Relaxed crystal structures

As4O5Cl2 (P21/c), relaxed in r2SCAN+rVV10:
{"group": "P2_1/c", "cell": {"a": 6.31, "b": 4.867, "c": 13.974, "beta": 87.56}, "sites": [["As", "4e", 0.1964, 0.2441, 0.494], ["As", "4e", 0.1575, 0.5549, 0.785], ["O", "2a", 0, 0, 0], ["O", "4e", 0.0681, 0.0403, 0.4068], ["O", "4e", 0.0798, 0.2457, 0.2232], ["Cl", "4e", 0.4281, 0.0592, 0.8816]]}

Bi4O5Cl2 (P21/c), relaxed in r2SCAN+rVV10:
{"group": "P2_1/c", "cell": {"a": 6.422, "b": 5.163, "c": 13.976, "beta": 95.15}, "sites": [["Bi", "4e", 0.1967, 0.2177, 0.5491], ["Bi", "4e", 0.2042, 0.6436, 0.7954], ["O", "2a", 0, 0, 0], ["O", "4e", 0.0719, 0.0099, 0.4154], ["O", "4e", 0.0955, 0.1697, 0.2101], ["Cl", "4e", 0.5053, 0.2109, 0.8814]]}

Sb4O5I2 (P21/c), relaxed in r2SCAN+rVV10:
{"group": "P2_1/c", "cell": {"a": 7.153, "b": 5.192, "c": 13.427, "beta": 98.21}, "sites": [["Sb", "4e", 0.1609, 0.2235, 0.5557], ["Sb", "4e", 0.1824, 0.6224, 0.7982], ["O", "2a", 0, 0, 0], ["O", "4e", 0.0639, 0.0051, 0.4176], ["O", "4e", 0.067, 0.159, 0.2089], ["I", "4e", 0.4887, 0.2115, 0.8794]]}

Sb4O5Cl2 (P21/c), relaxed in rev-vdW-DF2:
{"group": "P2_1/c", "cell": {"a": 6.249, "b": 5.15, "c": 13.689, "beta": 96.58}, "sites": [["Sb", "4e", 0.1909, 0.222, 0.5491], ["Sb", "4e", 0.2055, 0.6182, 0.7976], ["O", "2a", 0, 0, 0], ["O", "4e", 0.0703, 0.0076, 0.4176], ["O", "4e", 0.08, 0.1678, 0.2102], ["Cl", "4e", 0.4972, 0.2089, 0.8832]]}

Sb4O5Br2 (P21/c), relaxed in rev-vdW-DF2:
{"group": "P2_1/c", "cell": {"a": 6.616, "b": 5.181, "c": 13.66, "beta": 97.14}, "sites": [["Sb", "4e", 0.179, 0.2223, 0.5513], ["Sb", "4e", 0.1954, 0.6218, 0.7978], ["O", "2a", 0, 0, 0], ["O", "4e", 0.0674, 0.0074, 0.4173], ["O", "4e", 0.0756, 0.1639, 0.2098], ["Br", "4e", 0.4964, 0.2089, 0.8823]]}

Bi4O5I2 (P21/c), relaxed in r2SCAN+rVV10:
{"group": "P2_1/c", "cell": {"a": 7.254, "b": 5.297, "c": 13.991, "beta": 96.63}, "sites": [["Bi", "4e", 0.1705, 0.219, 0.5527], ["Bi", "4e", 0.1819, 0.6424, 0.7963], ["O", "2a", 0, 0, 0], ["O", "4e", 0.0654, 0.0089, 0.4157], ["O", "4e", 0.0816, 0.1627, 0.2091], ["I", "4e", 0.4996, 0.2125, 0.8791]]}
